Relaxed surfaces of ScTi2Al3 (Cmmm)

Miller indices refer to the conventional cell with roughly a = 4.0 Å, b = 12.1 Å, c = 4.1 Å. A slab's termination, or an adsorbate's site, needn't be the most stable one. Unless it was free, the lattice is the bulk crystal's, which may come from another functional.

A (010) slab (9 Al, 3 Sc and 6 Ti atoms), relaxed in PBEsol with the first 6 atoms held:
18
Lattice="4.0688 0 0 0 4.0666 0 0 0 31.0779" pbc="T T F"
Sc 2.034 0 13.535
Al 0 2.033 13.535
Ti 0 0 15.616
Al 2.034 2.033 15.61
Ti 2.034 0 17.538
Al 0 2.033 17.543
Sc 0 0 7.313
Al 2.034 2.033 7.618
Ti 2.034 0 9.543
Al 0 2.033 9.476
Ti 0 0 11.465
Al 2.034 2.033 11.459
Sc 0 0 19.618
Al 2.034 2.033 19.602
Ti 2.034 0 21.661
Al 0 2.033 21.715
Ti 0 0 23.556
Al 2.034 2.033 23.604

A (100) slab (18 Al, 6 Sc and 12 Ti atoms), relaxed in PBEsol:
36
Lattice="4.0666 0 0 0 12.1691 0 0 0 25.0719" pbc="T T F"
Sc 0 0 7.277
Al 2.033 2.13 7.526
Al 2.033 6.085 7.5
Al 2.033 10.04 7.526
Ti 0 4.029 7.553
Ti 0 8.14 7.553
Al 2.033 0 9.358
Ti 0 2.087 9.479
Al 2.033 4.022 9.496
Al 2.033 8.147 9.496
Ti 0 10.082 9.479
Sc 0 6.085 9.568
Sc 0 0 11.462
Al 2.033 2.079 11.498
Al 2.033 10.09 11.498
Ti 0 4.004 11.559
Al 2.033 6.085 11.579
Ti 0 8.165 11.559
Al 2.033 0 13.493
Ti 0 2.08 13.513
Ti 0 10.089 13.513
Al 2.033 4.005 13.574
Sc 0 6.085 13.61
Al 2.033 8.164 13.574
Sc 0 0 15.504
Al 2.033 2.062 15.576
Ti 0 3.997 15.593
Ti 0 8.172 15.593
Al 2.033 10.107 15.576
Al 2.033 6.085 15.714
Ti 0 2.055 17.519
Al 2.033 3.955 17.545
Al 2.033 8.214 17.545
Ti 0 10.114 17.519
Al 2.033 0 17.572
Sc 0 6.085 17.795

A (131) slab (15 Al, 5 Sc and 10 Ti atoms), relaxed in PBEsol:
30
Lattice="5.7526 0 0 -1.4358 7.4589 0 0 0 24.3465" pbc="T T F"
Sc -0.016 3.313 7.339
Al 1.397 0.764 7.42
Al 2.843 3.402 7.47
Al 4.254 5.859 7.494
Ti 4.296 0.78 7.602
Ti 1.452 5.863 7.638
Al 0.003 1.689 9.796
Sc 2.873 1.671 9.84
Al 1.423 4.18 9.828
Ti -0.022 6.596 9.811
Al 2.868 6.589 9.831
Ti 4.321 4.192 9.854
Al -0.003 4.924 12.147
Sc 0 0 12.173
Al 2.876 0 12.173
Ti 1.424 2.538 12.18
Al 4.32 2.535 12.2
Ti 2.893 4.921 12.166
Al 1.449 0.87 14.515
Ti 4.338 0.863 14.535
Ti -0.005 3.267 14.492
Al 2.894 3.279 14.518
Sc 1.443 5.788 14.506
Al 4.314 5.77 14.55
Ti 2.865 1.596 16.709
Ti 0.021 6.679 16.744
Al 0.063 1.6 16.853
Al 1.474 4.057 16.877
Al 2.92 6.695 16.926
Sc 4.333 4.146 17.007

A (151) slab (36 Al, 12 Sc and 24 Ti atoms), relaxed in PBEsol:
72
Lattice="5.7526 0 0 2.884 18.8391 0 0 0 26.0476" pbc="T T F"
Sc 2.787 2.093 7.436
Al 5.649 2.441 7.53
Al 1.352 4.644 8.076
Ti 4.237 4.609 8.24
Al 2.757 13.978 8.222
Ti 5.691 13.974 8.344
Al 2.802 6.953 8.595
Al 4.275 16.31 8.626
Ti 5.708 6.948 8.762
Ti 7.15 16.255 8.78
Sc 1.462 9.474 9.098
Sc 2.904 18.833 9.099
Al 4.321 9.489 9.292
Al 5.776 18.821 9.347
Al 4.277 2.405 9.95
Ti 1.412 2.417 9.966
Al 5.771 11.841 10.021
Ti 2.932 11.853 10.013
Ti 2.841 4.767 10.537
Al 5.714 4.765 10.508
Ti 4.289 14.191 10.565
Al 7.173 14.157 10.606
Al 1.431 7.268 11.089
Al 2.88 16.664 11.135
Sc 4.304 7.222 11.154
Sc 5.763 16.632 11.201
Al 1.442 0.236 11.775
Ti 4.359 0.24 11.816
Al 2.895 9.669 11.755
Ti 5.803 9.674 11.811
Al 2.868 2.561 12.357
Ti 5.768 2.575 12.383
Al 4.357 11.983 12.389
Ti 7.275 11.969 12.46
Sc 1.415 5.031 12.988
Al 4.293 5.04 12.999
Al 5.779 14.436 13.049
Sc 2.905 14.444 13.06
Ti 2.798 7.507 13.587
Al 5.716 7.493 13.658
Ti 4.304 16.901 13.664
Al 7.205 16.915 13.69
Ti 2.829 0.397 14.231
Ti 4.269 9.801 14.236
Al 5.746 0.401 14.272
Al 7.178 9.807 14.292
Sc 4.31 2.844 14.847
Al 1.44 2.812 14.912
Sc 5.769 12.254 14.894
Al 2.889 12.208 14.958
Al 2.899 5.318 15.442
Ti 5.783 5.284 15.483
Al 4.359 14.711 15.54
Ti 7.232 14.709 15.51
Ti 1.388 7.623 16.034
Al 4.302 7.635 16.026
Ti 2.907 17.058 16.082
Al 5.796 17.071 16.098
Al 4.297 0.655 16.701
Al 5.751 9.986 16.756
Sc 1.415 0.643 16.949
Sc 2.858 10.001 16.95
Ti 2.923 3.221 17.267
Ti 4.365 12.528 17.286
Al 5.797 3.165 17.422
Al 7.27 12.523 17.453
Ti 4.381 5.501 17.703
Al 1.563 5.497 17.826
Ti 5.835 14.867 17.808
Al 2.968 14.832 17.972
Al 4.424 17.035 18.517
Sc 7.285 17.383 18.611
